Relaxed structures: BaLaTi2O6

In BaLaTi2O6, a fraction x of the Ba atoms was replaced by Sr. Every composition used one cell of 20 atoms with 2 of these sites, and the atoms and the lattice relaxed.

BaLaTi2O6 (P4/mmm), relaxed in PBEsol (VASP):
{"group": "P4/mmm", "cell": {"a": 3.946, "c": 7.855}, "sites": [["Ba", "1a", 0, 0, 0], ["La", "1b", 0, 0, 0.5], ["O", "1c", 0.5, 0.5, 0], ["O", "1d", 0.5, 0.5, 0.5], ["O", "4i", 0, 0.5, 0.2671], ["Ti", "2h", 0.5, 0.5, 0.2531]]}

BaSrLa2Ti4O12 (I4/mmm), relaxed in PBEsol (VASP):
{"group": "I4/mmm", "cell": {"a": 5.554, "c": 15.656}, "sites": [["Ba", "2b", 0, 0, 0.5], ["La", "4e", 0, 0, 0.2484], ["O", "4c", 0, 0.5, 0], ["O", "4d", 0, 0.5, 0.25], ["O", "16m", 0.2479, 0.2479, 0.132], ["Sr", "2a", 0, 0, 0], ["Ti", "8g", 0, 0.5, 0.1256]]}

SrLaTi2O6 (P4/mmm), relaxed in r2SCAN (VASP):
{"group": "P4/mmm", "cell": {"a": 3.931, "c": 7.845}, "sites": [["La", "1b", 0, 0, 0.5], ["O", "1c", 0.5, 0.5, 0], ["O", "1d", 0.5, 0.5, 0.5], ["O", "4i", 0, 0.5, 0.2603], ["Sr", "1a", 0, 0, 0], ["Ti", "2h", 0.5, 0.5, 0.2489]]}

SrLaTi2O6 (P4/mmm), relaxed in PBEsol (VASP):
{"group": "P4/mmm", "cell": {"a": 3.907, "c": 7.801}, "sites": [["La", "1b", 0, 0, 0.5], ["O", "1c", 0.5, 0.5, 0], ["O", "1d", 0.5, 0.5, 0.5], ["O", "4i", 0, 0.5, 0.2608], ["Sr", "1a", 0, 0, 0], ["Ti", "2h", 0.5, 0.5, 0.2494]]}
